Relaxed point defects in InLiMg14S15Se (P4mm)

Each is one defect in a periodic cell, named by the atoms that it adds and removes. Nearby atoms may have rearranged, and its site needn't be the most stable one. Unless it was free, the lattice is the bulk crystal's, which may come from another functional.

Se in place of one Mg atom (In2Li2Mg27S30Se3, charge +1, atomic moments summing to 0.7 μB), relaxed in r2SCAN:
64
Lattice="-7.4071 -7.4071 0 7.4071 -7.4071 0 0 -7.4071 10.4707" pbc="T T T"
S -1.843 -12.972 0.018
Mg -0.001 -11.109 0.002
S -5.559 -9.251 0.018
S -1.846 -9.251 0.018
Mg -3.704 -7.407 0.002
Mg 3.703 -7.406 0.002
S 1.845 -5.564 0.018
Mg 0.001 -3.702 0.002
Mg -3.702 -11.112 0.05
Se 3.705 -11.11 2.392
S -0.001 -14.814 2.579
Mg 1.832 -12.986 2.624
Se -3.703 -11.11 2.619
S 0.008 -11.112 2.608
Mg 1.83 -9.236 2.624
Mg 5.578 -9.236 2.625
S -3.703 -7.403 2.61
S -0.002 -7.406 2.579
S 3.704 -7.414 2.609
Mg -1.83 -5.579 2.625
S -0.007 -3.705 2.606
Mg -1.822 -12.993 2.691
Mg -5.587 -9.229 2.688
Mg -1.821 -9.229 2.692
Mg 1.821 -5.587 2.688
S 1.847 -16.663 5.24
Mg -3.704 -14.774 5.237
S -1.847 -12.967 5.243
S 1.929 -12.888 5.243
S 5.477 -12.889 5.239
Mg -7.367 -11.111 5.236
Mg -0.043 -11.111 5.238
Se 3.702 -11.114 5.225
S -1.848 -9.255 5.244
S 1.929 -9.335 5.243
S 5.477 -9.334 5.239
Mg -3.704 -7.448 5.237
S 1.845 -5.56 5.24
Li -0.003 -14.818 5.256
Mg -3.704 -11.112 5.28
Li 0.001 -7.409 5.256
Mg 1.842 -16.658 7.781
Mg -5.564 -12.972 7.78
Mg -1.843 -12.973 7.784
S -3.704 -11.11 7.83
Mg -1.842 -9.249 7.785
S -0.007 -18.52 7.863
Mg -1.873 -16.686 7.851
S -3.705 -14.821 7.862
S 0.001 -14.812 7.859
S 3.702 -14.811 7.863
Mg 1.87 -12.946 7.851
Mg 5.533 -12.945 7.851
S 0.004 -11.113 7.867
Mg 1.868 -9.277 7.851
S 0 -7.408 7.858
S 3.701 -11.111 8.08
Mg -3.706 -11.112 10.28
S 1.851 -16.664 10.438
In 0 -14.816 10.433
S -5.559 -12.965 10.438
S -1.851 -12.966 10.44
S -1.854 -9.256 10.44
In 0 -7.41 10.433

Se in place of one Mg atom (In2Li2Mg27S30Se3, charge -1, atomic moments summing to 0.7 μB), relaxed in r2SCAN:
64
Lattice="-7.4071 -7.4071 0 7.4071 -7.4071 0 0 -7.4071 10.4707" pbc="T T T"
Mg -0.004 -11.114 0.003
S -5.671 -9.134 -0.001
Mg -3.705 -7.378 0.005
Mg 3.706 -7.439 0.005
S 1.746 -5.677 -0.001
Mg 0.004 -3.704 0.006
Se -3.705 -11.112 2.483
S -0.003 -11.11 2.606
Se 3.703 -11.112 2.589
S -3.703 -7.408 2.606
S 3.703 -7.404 2.606
S 0.004 -3.703 2.606
S -0.004 -14.819 2.685
Mg -1.796 -13.015 2.683
Mg 1.818 -12.995 2.682
Mg -5.609 -9.207 2.684
Mg -1.799 -9.208 2.684
Mg 1.821 -9.228 2.683
Mg 5.586 -9.229 2.683
S -0.003 -7.405 2.679
Mg -1.819 -5.584 2.684
Mg 1.797 -5.607 2.684
Mg 3.704 -14.813 5.242
S -5.514 -12.923 5.233
S -1.893 -12.921 5.234
S 1.887 -12.929 5.249
Mg 0.004 -11.112 5.242
Mg 3.706 -11.111 5.244
Mg 7.405 -11.112 5.24
S -5.515 -9.299 5.233
S -1.892 -9.302 5.234
S 1.885 -9.294 5.248
Mg 3.704 -7.411 5.241
Li 0.002 -14.81 5.253
S 5.525 -12.934 5.252
S 5.526 -9.29 5.252
Li 0.001 -7.411 5.251
Mg -3.703 -11.111 5.351
Mg 1.847 -16.66 7.797
Mg -1.827 -16.648 7.795
S 0.005 -14.819 7.788
Mg -5.563 -12.971 7.797
Mg -1.84 -12.968 7.796
Mg 1.832 -12.984 7.794
Mg 5.583 -12.983 7.796
Mg -1.842 -9.254 7.797
Mg 1.833 -9.237 7.795
S 0.004 -7.406 7.783
S 0.002 -18.517 7.872
S -3.698 -14.814 7.874
S 3.707 -14.813 7.875
S -3.704 -11.113 7.88
S 0.007 -11.11 7.876
S 3.706 -11.112 7.912
In 0.001 -14.816 10.44
Mg -3.7 -11.109 10.411
Se 3.707 -11.111 10.42
In 0.002 -7.403 10.44
S 1.896 -20.312 10.457
S 1.889 -16.72 10.457
S -1.741 -16.543 10.462
S 5.67 -13.094 10.462
S -1.889 -12.913 10.457
S -1.887 -9.312 10.457

Se in place of one Mg atom (In2Li2Mg27S30Se3, charge -3, atomic moments summing to 0.6 μB), loosely relaxed in r2SCAN:
64
Lattice="-7.4071 -7.4071 0 7.4071 -7.4071 0 0 -7.4071 10.4707" pbc="T T T"
Mg 0.073 -11.134 0.009
Mg -3.728 -7.334 0.007
Mg 0.013 -3.641 0.003
In 0.083 -14.691 0.086
S 0.017 -10.681 2.526
Se 0.344 -13.241 2.574
Se -3.685 -11.123 2.572
Se 3.654 -11.148 2.572
Mg 5.446 -9.406 2.649
S -3.612 -7.46 2.579
S 3.708 -7.418 2.577
S 0.035 -7.333 2.557
S 0 -3.814 2.598
Mg -2.052 -13.008 2.71
Mg -5.376 -9.265 2.678
Mg 1.898 -9.186 2.703
Mg -1.83 -9.124 2.7
Mg -1.867 -5.577 2.689
Mg 1.803 -5.57 2.68
S 0.027 -15.495 2.835
Mg 0.084 -11.158 5.131
Mg 0.009 -18.481 5.212
Li 0.119 -14.76 5.227
Mg 3.674 -14.75 5.193
S -5.49 -12.935 5.222
S 5.57 -12.949 5.246
S -1.836 -9.266 5.25
Mg -3.665 -14.84 5.276
S -1.874 -12.942 5.275
Mg 3.671 -11.155 5.267
Mg -3.639 -11.088 5.322
S -5.452 -9.322 5.29
S 5.484 -9.338 5.273
S 1.892 -9.238 5.259
Li -0.002 -7.424 5.284
S 1.911 -12.928 5.45
Mg -5.54 -12.958 7.714
S 0.014 -18.48 7.83
Mg -1.837 -16.66 7.783
Mg 1.906 -16.658 7.79
S -3.657 -14.813 7.844
Mg 5.584 -12.953 7.784
Mg -1.822 -12.937 7.801
Mg 1.889 -12.93 7.85
S -3.624 -11.062 7.847
Mg -1.796 -9.227 7.793
Mg 1.856 -9.226 7.8
S 0.015 -7.397 7.813
S 0.023 -14.807 7.871
S 3.745 -14.803 7.861
S 0.021 -11.087 7.881
S 3.727 -11.079 7.868
S -5.423 -12.849 10.141
S -5.46 -16.715 10.438
S -1.846 -16.624 10.4
S 1.905 -16.616 10.396
In 0.015 -14.815 10.44
Mg 3.766 -14.8 10.407
S -1.812 -12.939 10.433
S 5.477 -12.854 10.38
Mg -3.687 -11.103 10.412
Mg 3.737 -11.066 10.358
S -1.896 -9.306 10.445
S 1.878 -12.939 10.455

Se in place of one In atom (InLi2Mg28S30Se3, charge +1), loosely relaxed in r2SCAN:
64
Lattice="-7.4071 -7.4071 0 7.4071 -7.4071 0 0 -7.4071 10.4707" pbc="T T T"
Mg 0.002 -11.097 0.007
Mg -3.688 -7.408 0.004
Mg 3.687 -7.408 0.009
Mg 0.002 -3.711 0.007
S -0.004 -14.813 2.521
Se -3.704 -11.113 2.525
Se 3.701 -11.108 2.526
S -0.001 -7.407 2.52
S 0.009 -11.109 2.595
S -3.699 -7.41 2.596
S 3.71 -7.41 2.598
S 0.01 -3.709 2.593
Mg -1.82 -12.988 2.716
Mg 1.827 -12.995 2.711
Mg -5.582 -9.229 2.71
Mg -1.825 -9.24 2.694
Mg 1.831 -9.23 2.7
Mg 5.589 -9.235 2.714
Mg -1.827 -5.576 2.695
Mg 1.833 -5.585 2.701
Mg -3.703 -14.815 5.24
Mg 3.702 -14.815 5.241
S 5.544 -12.955 5.249
S -1.868 -12.945 5.247
S 1.874 -12.941 5.246
Mg 0.001 -11.111 5.243
S -5.532 -9.283 5.247
S -1.863 -9.268 5.247
S 5.539 -9.279 5.248
Li -0.004 -7.407 5.183
Mg 0.001 -3.705 5.237
Li 0.012 -14.816 5.307
S -5.541 -12.946 5.254
Mg -3.699 -11.11 5.277
Mg 3.707 -11.113 5.278
S 1.867 -9.276 5.251
Mg -1.849 -16.663 7.787
Mg 1.855 -16.663 7.787
Mg -5.546 -12.955 7.776
Mg -1.85 -12.967 7.786
Mg 1.856 -12.966 7.786
Mg 5.552 -12.953 7.775
Mg -1.855 -9.27 7.775
Mg 1.861 -9.268 7.776
S 0.002 -18.517 7.882
S -3.706 -14.815 7.878
S 0.001 -14.814 7.909
S 3.716 -14.815 7.883
S -3.701 -11.114 7.914
S 0.002 -11.113 7.886
S 3.709 -11.109 7.915
S 0.005 -7.407 7.952
In 0.003 -14.817 10.436
Mg -3.701 -11.114 10.398
Mg 3.693 -11.097 10.398
Se -0.003 -7.402 10.407
S -1.873 -16.687 10.458
S 1.879 -16.691 10.455
S -5.627 -13.031 10.462
S 5.637 -13.044 10.469
S -1.87 -12.942 10.457
S 1.876 -12.939 10.455
S -1.777 -9.183 10.469
S 1.788 -9.195 10.462

Li in place of one S atom (In2Li3Mg28S29Se2, charge +1), loosely relaxed in r2SCAN:
64
Lattice="-7.4071 -7.4071 0 7.4071 -7.4071 0 0 -7.4071 10.4707" pbc="T T T"
Mg 0.016 -3.63 -0.001
Li 1.789 -11.546 1.012
S 0.035 -11.211 2.508
Se 3.631 -11.23 2.478
S -0.019 -7.473 2.51
S -0.005 -14.847 2.554
Se -3.694 -11.15 2.552
Mg 5.592 -9.246 2.597
S 3.677 -7.472 2.562
S -3.743 -7.439 2.594
Mg 1.818 -5.612 2.638
S -0.038 -3.756 2.571
Mg -1.839 -13.062 2.654
Mg -5.617 -9.293 2.651
Mg -1.856 -9.269 2.715
Mg -1.835 -5.643 2.679
Mg 1.82 -9.224 2.757
Mg 1.783 -13.229 3.055
S 1.859 -5.57 5.147
Li -0.058 -14.896 5.228
S -1.875 -12.984 5.226
S 5.501 -12.984 5.223
S -5.551 -9.319 5.225
S 5.496 -9.316 5.189
Mg 3.688 -7.441 5.204
Mg -0.034 -3.737 5.182
Mg -0.02 -11.152 5.297
Mg -3.703 -11.142 5.251
Mg 3.688 -11.145 5.318
S -1.859 -9.331 5.258
S 1.849 -9.328 5.252
Mg -3.694 -7.481 5.283
Li 0.001 -7.421 5.325
S 1.865 -12.972 5.388
Mg -5.586 -12.997 7.582
Mg -1.911 -16.673 7.725
S -0.023 -18.567 7.832
Mg 1.838 -16.722 7.756
Mg -1.865 -13.003 7.768
Mg 5.532 -13.029 7.784
Mg 1.815 -9.271 7.826
Mg -1.784 -9.217 7.834
S -0.025 -14.873 7.907
S 3.685 -14.877 7.885
S -3.755 -14.801 7.88
Mg 1.844 -12.992 7.87
S -3.755 -11.196 7.88
S -0.029 -11.141 7.9
S 3.696 -11.124 7.897
S 0.032 -7.379 7.909
Mg -0.391 -18.423 10.288
Mg -3.326 -10.924 10.283
S 1.826 -16.857 10.416
In -0.002 -14.842 10.429
S 5.511 -12.958 10.434
Mg 3.656 -11.113 10.403
In 0.626 -21.55 10.459
S -5.533 -16.669 10.462
S -1.924 -16.628 10.457
Mg -3.676 -14.885 10.465
Mg 3.78 -14.861 10.458
S -1.916 -12.992 10.455
S 1.842 -13.012 10.463
S -1.765 -9.193 10.45

Li in place of one S atom (In2Li3Mg28S29Se2, charge +3), loosely relaxed in r2SCAN:
64
Lattice="-7.4071 -7.4071 0 7.4071 -7.4071 0 0 -7.4071 10.4707" pbc="T T T"
S -1.852 -9.269 0.017
S 1.908 -9.258 0.029
S 1.905 -5.559 0.028
S -1.848 -5.548 0.015
S 1.791 -13.031 0.056
S -5.615 -9.19 0.056
Mg -1.949 -12.705 2.542
Se -3.732 -11.08 2.506
Se 3.672 -11.143 2.508
Mg 5.459 -9.516 2.543
S 0.053 -7.407 2.545
S 0.011 -11.208 2.577
S -3.794 -7.408 2.596
S 4.046 -7.406 2.641
S 0.009 -3.609 2.578
Mg 1.952 -12.889 2.682
Mg -5.456 -9.335 2.682
Mg 1.803 -9.288 2.662
Mg -1.824 -9.219 2.669
Mg -1.826 -5.597 2.668
Mg 1.804 -5.525 2.663
Li -1.507 -14.814 4.148
S 1.86 -12.965 5.2
S -5.517 -12.918 5.18
S -1.838 -12.912 5.21
S 5.537 -12.924 5.189
Mg -7.39 -11.123 5.243
Mg 0.015 -11.101 5.242
S -5.542 -9.261 5.201
S -1.869 -9.295 5.189
S 1.892 -9.306 5.179
S 5.576 -9.31 5.209
Mg -3.647 -7.408 5.228
Li -0.033 -7.406 5.161
Mg -3.697 -11.096 5.262
Mg 3.708 -11.127 5.262
Mg 3.524 -7.406 5.324
Li 0.505 -14.82 5.715
Mg -5.548 -12.945 7.728
Mg 5.558 -12.948 7.715
Mg -1.849 -9.275 7.715
Mg 1.859 -9.277 7.727
S 0.011 -7.408 7.686
Mg -1.834 -16.658 7.795
Mg 1.888 -16.689 7.817
S 3.717 -14.815 7.848
Mg -1.835 -12.97 7.793
Mg 1.888 -12.942 7.814
S 0.023 -18.521 7.869
S -3.72 -14.815 7.869
S -3.689 -11.128 7.872
S 0.024 -11.109 7.87
S 3.719 -11.095 7.871
S 0.002 -14.814 7.951
In 0.006 -7.409 10.114
Mg 0.025 -18.498 10.439
Mg 3.74 -14.815 10.438
Mg -3.701 -11.137 10.353
Mg 0.026 -11.127 10.44
Mg 3.704 -11.086 10.352
S -1.786 -20.409 10.467
Mg -3.691 -14.814 10.463
In 0.02 -14.818 10.46
S -1.787 -9.219 10.467

Li in place of one S atom (In2Li3Mg28S29Se2, charge -1), loosely relaxed in r2SCAN:
64
Lattice="-7.4071 -7.4071 0 7.4071 -7.4071 0 0 -7.4071 10.4707" pbc="T T T"
Mg -3.953 -7.223 0.007
Mg -0.01 -3.69 -0.001
Li 0.294 -13.067 1.085
S 0.056 -11.139 2.526
Se -3.679 -11.107 2.595
Se 3.743 -11.104 2.582
Mg 5.661 -9.181 2.643
S -3.668 -7.414 2.62
S 0.028 -7.413 2.571
S 3.732 -7.412 2.59
S 0.029 -3.694 2.592
Mg -5.579 -9.203 2.663
Mg -1.812 -9.242 2.674
Mg 1.868 -9.242 2.659
Mg -1.79 -5.573 2.668
Mg 1.858 -5.569 2.67
S 0.068 -14.725 2.771
Mg -1.871 -13.011 2.773
Mg 2.033 -13.026 2.968
Li 0.038 -7.426 5.141
S -1.843 -16.653 5.235
Mg -3.697 -14.811 5.233
S -5.518 -12.929 5.21
S 5.556 -12.933 5.213
Mg -7.387 -11.091 5.208
S -1.86 -9.332 5.22
S 1.91 -9.315 5.198
Li 0.031 -14.803 5.257
S -1.859 -12.933 5.28
Mg -3.7 -11.117 5.279
Mg 0.017 -11.117 5.262
Mg 3.764 -11.095 5.287
S -5.501 -9.273 5.25
Mg -3.642 -7.435 5.27
S 1.912 -12.929 5.356
S 0.015 -7.452 7.552
Mg 1.879 -9.293 7.748
S 0.03 -18.519 7.848
Mg -1.859 -16.625 7.77
Mg 1.885 -16.649 7.775
Mg -5.574 -12.999 7.759
Mg -1.859 -12.96 7.811
Mg 5.61 -12.987 7.777
S 3.764 -11.098 7.843
Mg -1.835 -9.291 7.79
S -3.726 -14.806 7.859
S 0.011 -14.814 7.872
S 3.748 -14.818 7.875
Mg 1.898 -12.955 7.852
S -3.723 -11.124 7.87
S 0.017 -11.134 7.876
In 0.149 -7.568 10.14
Mg -0.109 -18.234 10.33
S 1.885 -16.653 10.444
In -0.006 -14.774 10.431
Mg -3.892 -11.287 10.407
Mg 3.765 -11.12 10.398
S 1.99 -9.44 10.439
S -1.912 -9.34 10.444
S -1.862 -20.229 10.456
S -1.889 -16.58 10.458
Mg 3.802 -14.808 10.468
S -1.856 -12.961 10.461
S 1.887 -12.978 10.455

Li in place of one S atom (In2Li3Mg28S29Se2, charge +2, atomic moments summing to 0.4 μB), relaxed in r2SCAN:
64
Lattice="-7.4071 -7.4071 0 7.4071 -7.4071 0 0 -7.4071 10.4707" pbc="T T T"
S -5.553 -9.253 0.002
S -1.846 -9.262 0.009
S 1.901 -9.256 0.017
S -5.557 -5.562 0.002
S -1.841 -5.554 0.009
S 1.896 -5.56 0.017
Mg -1.936 -12.713 2.491
Se 3.66 -11.155 2.541
Se -3.747 -11.065 2.541
Mg 5.472 -9.51 2.492
S 0.043 -7.406 2.55
Mg 1.887 -12.939 2.646
S 0.009 -11.175 2.56
Mg -5.522 -9.284 2.645
S -3.776 -7.409 2.577
S 3.968 -7.409 2.61
S 0.009 -3.642 2.559
Mg 1.827 -9.258 2.671
Mg -1.823 -9.218 2.675
Mg -1.825 -5.598 2.676
Mg 1.829 -5.557 2.672
Li -1.443 -14.814 4.017
S 1.869 -12.96 5.196
S -5.527 -12.932 5.207
S -1.828 -12.94 5.178
S 5.55 -12.937 5.214
Mg 0.016 -11.106 5.222
S -5.537 -9.264 5.196
S -1.857 -9.285 5.213
S 1.881 -9.291 5.207
S 5.579 -9.283 5.178
Mg -3.655 -7.408 5.215
Mg 0.016 -3.71 5.222
Mg -3.692 -11.104 5.261
Mg 3.715 -11.12 5.261
Li -0.02 -7.407 5.267
Mg 3.562 -7.407 5.305
Li 0.483 -14.817 5.672
S 0.023 -18.504 7.845
Mg -1.833 -16.662 7.78
Mg 1.89 -16.688 7.802
S -3.691 -14.816 7.849
S 3.707 -14.815 7.835
Mg -5.563 -12.969 7.774
Mg -1.835 -12.967 7.779
Mg 5.577 -12.965 7.753
Mg 1.891 -12.942 7.8
S 0.023 -11.128 7.845
S 3.72 -11.089 7.85
Mg -1.828 -9.258 7.754
Mg 1.843 -9.254 7.775
S 0.005 -14.814 7.933
S -3.687 -11.132 7.85
S 0.007 -7.406 7.899
Mg 0.027 -18.495 10.419
Mg -3.69 -14.814 10.443
Mg 3.733 -14.814 10.42
S 5.561 -12.942 10.435
Mg -3.701 -11.14 10.359
Mg 0.026 -11.129 10.419
Mg 3.705 -11.084 10.359
S -1.851 -9.281 10.436
In 0.022 -14.818 10.461
In 0.001 -7.41 10.467

Li in place of one Se atom (In2Li3Mg28S30Se, charge +1), loosely relaxed in r2SCAN:
64
Lattice="-7.4071 -7.4071 0 7.4071 -7.4071 0 0 -7.4071 10.4707" pbc="T T T"
S 5.522 -9.24 0
S -1.88 -5.579 0.001
Mg 3.71 -11.115 0.134
S 0.073 -14.725 2.535
Mg 5.656 -8.911 2.526
S 0.073 -7.498 2.534
Mg -1.754 -5.907 2.526
Se -3.762 -11.11 2.557
S 0.015 -11.114 2.572
S -3.72 -7.416 2.565
S 3.688 -7.408 2.565
S -0.163 -3.706 2.581
Mg -1.817 -12.943 2.674
Mg 2.001 -12.82 2.651
Mg 2 -9.407 2.651
Mg -1.815 -9.282 2.675
Mg -5.613 -9.218 2.675
Mg 1.798 -5.602 2.676
Li 5.108 -11.111 3.616
S 5.419 -12.885 5.113
S 5.419 -9.339 5.114
Li -0.005 -14.776 5.233
Mg 3.647 -14.829 5.208
S -1.912 -12.959 5.224
S 1.813 -12.943 5.219
Mg -0.071 -11.112 5.211
S -5.585 -9.281 5.226
S -1.913 -9.267 5.224
S 1.815 -9.284 5.22
Li -0.008 -7.446 5.235
Mg 3.646 -7.397 5.205
S 1.821 -5.538 5.227
Mg -7.375 -11.113 5.26
Mg -3.733 -11.114 5.293
Mg 3.45 -11.115 5.499
S -0.046 -18.523 7.839
Mg -1.882 -16.677 7.761
Mg 1.852 -16.686 7.779
S -3.725 -14.84 7.834
S 3.682 -14.797 7.837
Mg -1.893 -12.96 7.764
Mg 1.793 -12.987 7.794
Mg 5.521 -12.957 7.76
Mg -5.551 -12.948 7.779
Mg -1.891 -9.267 7.766
Mg 1.792 -9.24 7.793
S -0.037 -14.825 7.858
S -3.716 -11.111 7.911
S -0.032 -11.115 7.853
S 3.663 -11.111 7.921
S -0.036 -7.397 7.858
S 1.867 -16.691 10.439
In 0.006 -14.863 10.414
In -7.4 -14.776 10.414
Mg -3.741 -14.839 10.427
Mg 3.667 -14.792 10.429
S -5.545 -12.941 10.438
Mg -0.042 -11.111 10.437
Mg 3.678 -11.115 10.424
Mg -0.02 -18.517 10.451
S -1.883 -16.677 10.452
S 1.81 -12.953 10.457
S 5.531 -12.957 10.45
S 1.816 -9.274 10.457

Li in place of one Se atom (In2Li3Mg28S30Se, charge +3), relaxed in r2SCAN:
64
Lattice="-7.4071 -7.4071 0 7.4071 -7.4071 0 0 -7.4071 10.4707" pbc="T T T"
S -1.803 -12.97 0.009
S -5.544 -9.255 0.023
S -1.807 -9.252 0.009
S 1.935 -9.302 0.022
S 5.49 -9.33 0.045
S 1.859 -5.56 0.024
S -5.48 -5.519 0.023
S -1.91 -5.489 0.046
S -0.02 -14.856 2.52
Mg 1.733 -13.298 2.533
Mg 1.731 -8.925 2.532
S -0.022 -7.365 2.521
Se -3.656 -11.112 2.553
S 0.196 -11.113 2.569
S 3.742 -7.495 2.577
S -3.668 -7.327 2.579
S -0.099 -3.707 2.589
Mg -1.809 -13.008 2.668
Mg -5.57 -9.268 2.675
Mg -1.808 -9.216 2.669
Mg 5.691 -9.151 2.679
Mg -1.721 -5.667 2.681
Mg 1.839 -5.552 2.676
Li 1.982 -11.113 3.901
S 1.973 -9.324 5.149
Li -0.004 -14.856 5.245
Mg -3.67 -14.797 5.224
S -1.836 -12.972 5.202
S 1.976 -12.899 5.15
S 5.542 -12.918 5.195
Mg -7.356 -11.113 5.227
Mg -3.706 -11.112 5.221
S -5.528 -9.255 5.197
S -1.836 -9.255 5.204
S 5.539 -9.307 5.193
Mg -3.669 -7.43 5.225
Li 0.002 -7.374 5.243
S 1.879 -5.561 5.198
Mg -0.173 -11.113 5.362
Mg 3.908 -11.114 5.626
Mg 1.871 -16.659 7.732
Mg -5.533 -12.973 7.733
S -3.687 -11.111 7.747
S 0.026 -18.521 7.85
Mg -1.807 -16.652 7.811
S -3.684 -14.829 7.849
S 3.72 -14.804 7.848
Mg -1.855 -12.972 7.758
Mg 1.877 -12.959 7.811
Mg 5.599 -12.983 7.811
Mg -1.853 -9.251 7.76
Mg 1.876 -9.266 7.808
S 0.021 -14.792 7.877
S 0.023 -11.113 7.877
S 0.023 -7.431 7.875
S 3.725 -11.112 7.991
Mg -3.696 -11.115 10.135
Mg -3.676 -18.52 10.447
Mg 0.043 -18.516 10.419
Mg -3.676 -14.824 10.434
In -0.002 -14.784 10.402
Mg 3.731 -14.804 10.433
In -0.006 -7.444 10.399
Mg 0.002 -11.109 10.468

Mg in place of one S atom (In2Li2Mg29S29Se2, charge +2), loosely relaxed in r2SCAN:
64
Lattice="-7.4071 -7.4071 0 7.4071 -7.4071 0 0 -7.4071 10.4707" pbc="T T T"
In -0.035 -14.816 0.515
Mg -1.958 -12.903 2.513
Mg 1.86 -12.934 2.505
S -0.036 -11.195 2.527
Mg -5.544 -9.291 2.507
Mg 5.448 -9.322 2.515
S -3.784 -7.407 2.487
S -0.032 -7.408 2.524
S 3.728 -7.408 2.535
S -0.034 -3.619 2.528
Se -3.746 -11.094 2.552
Se 3.659 -11.131 2.551
Mg -1.83 -9.262 2.594
Mg 1.792 -9.24 2.645
Mg -1.829 -5.554 2.594
Mg 1.792 -5.576 2.645
Mg -3.465 -7.408 4.979
S 1.74 -16.594 5.107
S -1.87 -12.993 5.109
S 1.745 -13.037 5.107
S 5.54 -9.227 5.11
Mg -0.255 -14.813 5.175
S 5.507 -12.917 5.18
Mg -3.754 -11.102 5.225
Mg -0.033 -11.085 5.16
Mg 3.657 -11.115 5.223
S -1.898 -9.308 5.18
S 1.834 -9.299 5.19
Mg 3.6 -7.409 5.162
S 1.837 -5.516 5.19
Mg -0.034 -3.732 5.16
Li -0.002 -7.408 5.376
Li 1.863 -14.816 6.469
S -0.052 -18.509 7.785
Mg -1.899 -16.679 7.751
S -3.701 -14.815 7.769
S -0.01 -14.816 7.778
S 3.647 -14.815 7.792
Mg -5.629 -13.027 7.764
Mg -1.899 -12.952 7.752
Mg 5.565 -13.005 7.77
S -3.722 -11.139 7.783
S -0.052 -11.121 7.784
S 3.682 -11.083 7.782
Mg -1.842 -9.216 7.77
Mg 1.777 -9.194 7.765
Mg 1.835 -16.899 7.938
Mg 1.834 -12.73 7.939
S -0.041 -7.407 8.025
Mg -3.745 -14.814 10.348
Mg -0.047 -18.561 10.393
S -1.86 -16.658 10.398
S 1.812 -16.666 10.444
In -0.027 -14.815 10.429
Mg 3.689 -14.814 10.404
S -1.857 -12.972 10.399
S 1.809 -12.964 10.443
S -5.533 -12.912 10.376
S 5.451 -12.907 10.392
Mg -3.718 -11.139 10.355
Mg -0.047 -11.066 10.394
Mg 3.689 -11.085 10.355
S -1.958 -9.315 10.393
S 1.877 -9.31 10.377

Mg in place of one S atom (In2Li2Mg29S29Se2, charge +4), loosely relaxed in r2SCAN:
64
Lattice="-7.4071 -7.4071 0 7.4071 -7.4071 0 0 -7.4071 10.4707" pbc="T T T"
S 5.566 -9.197 0.005
S 5.569 -5.616 0.006
Se -3.739 -11.097 2.497
Se 3.665 -11.127 2.495
S -3.828 -7.407 2.516
S -0.027 -7.406 2.538
Mg -2.007 -12.858 2.602
Mg 1.923 -12.876 2.591
S -0.033 -11.242 2.556
Mg 5.396 -9.369 2.601
Mg -5.484 -9.346 2.59
Mg -1.827 -9.266 2.6
Mg 1.793 -9.247 2.649
S 3.773 -7.408 2.565
Mg 1.794 -5.568 2.647
Mg -1.828 -5.547 2.599
S -0.031 -3.574 2.556
Mg -3.461 -7.409 4.992
S 1.732 -16.585 5.148
S 5.488 -12.894 5.149
S -1.921 -9.333 5.149
Li 0.003 -7.409 5.135
S -1.865 -12.996 5.154
S 1.745 -13.038 5.153
S -5.547 -12.895 5.164
Mg -3.752 -11.104 5.225
Mg -0.032 -11.085 5.184
Mg 3.653 -11.123 5.223
S 1.858 -9.325 5.166
S 5.536 -9.23 5.156
Mg 3.599 -7.408 5.183
Mg -0.034 -3.733 5.184
Mg -0.269 -14.821 5.337
Li 1.905 -14.813 6.521
Mg -5.584 -12.987 7.69
Mg 5.506 -12.965 7.691
Mg -1.9 -9.256 7.691
Mg 1.821 -9.235 7.692
S -0.045 -7.406 7.655
S -0.058 -18.548 7.828
Mg -1.9 -16.683 7.787
S -3.724 -14.817 7.807
S 0.007 -14.815 7.838
S 3.686 -14.816 7.837
Mg -1.901 -12.949 7.785
S -3.73 -11.129 7.839
S -0.062 -11.083 7.827
S 3.677 -11.092 7.838
Mg 1.804 -16.908 7.962
Mg 1.803 -12.719 7.957
In -0.039 -7.409 10.083
Mg -0.047 -18.538 10.442
S -1.875 -16.666 10.425
Mg -3.729 -14.813 10.393
Mg 3.668 -14.813 10.444
S -1.871 -12.963 10.422
Mg -3.716 -11.137 10.351
Mg -0.046 -11.086 10.441
Mg 3.689 -11.088 10.351
S 1.758 -20.432 10.456
S 1.829 -16.684 10.469
In -0.023 -14.816 10.455
S 1.824 -12.947 10.467
S 1.763 -9.196 10.458

Mg in place of one S atom (In2Li2Mg29S29Se2, charge +3, atomic moments summing to 0.4 μB), loosely relaxed in r2SCAN:
64
Lattice="-7.4071 -7.4071 0 7.4071 -7.4071 0 0 -7.4071 10.4707" pbc="T T T"
Mg 1.881 -12.915 2.546
S -0.034 -11.215 2.543
Se -3.744 -11.093 2.532
Se 3.662 -11.128 2.532
Mg -5.527 -9.308 2.546
S -3.806 -7.408 2.5
S -0.029 -7.406 2.533
S -0.034 -3.602 2.542
Mg -1.975 -12.888 2.554
Mg -1.83 -9.265 2.6
Mg 5.433 -9.335 2.555
Mg 1.793 -9.245 2.649
S 3.749 -7.409 2.551
Mg -1.832 -5.55 2.601
Mg 1.795 -5.57 2.65
Mg -3.467 -7.408 4.987
S 1.746 -16.594 5.132
S -1.871 -12.991 5.131
S 1.746 -13.036 5.132
S 5.535 -9.232 5.132
Mg -0.259 -14.815 5.229
S -5.564 -12.915 5.183
S 5.502 -12.908 5.172
Mg -3.753 -11.103 5.225
Mg -0.033 -11.088 5.175
Mg 3.654 -11.12 5.225
S -1.905 -9.315 5.172
S 1.843 -9.308 5.183
Mg 3.603 -7.408 5.177
Mg -0.034 -3.728 5.175
Li 0.002 -7.408 5.256
Li 1.878 -14.815 6.493
Mg -5.6 -13.001 7.731
Mg 5.528 -12.98 7.737
Mg -1.877 -9.243 7.738
Mg 1.805 -9.222 7.732
S -0.057 -18.529 7.809
Mg -1.894 -16.675 7.763
S -3.714 -14.816 7.793
S -0.004 -14.813 7.802
S 3.659 -14.816 7.817
Mg -1.897 -12.954 7.762
S -3.724 -11.134 7.814
S -0.057 -11.104 7.809
S 3.684 -11.086 7.815
Mg 1.819 -16.904 7.948
Mg 1.822 -12.726 7.946
S -0.043 -7.406 7.875
Mg -0.046 -18.541 10.42
S -1.868 -16.665 10.41
S 5.494 -16.676 10.425
Mg -3.724 -14.814 10.374
In -0.025 -14.818 10.437
Mg 3.669 -14.814 10.428
S -5.577 -12.959 10.408
S -1.862 -12.966 10.409
S 5.497 -12.954 10.424
Mg -3.717 -11.138 10.361
Mg -0.046 -11.083 10.42
Mg 3.689 -11.086 10.362
S 1.833 -9.263 10.408
S 1.82 -16.676 10.456
In 7.369 -14.816 10.458
S 1.815 -12.955 10.455
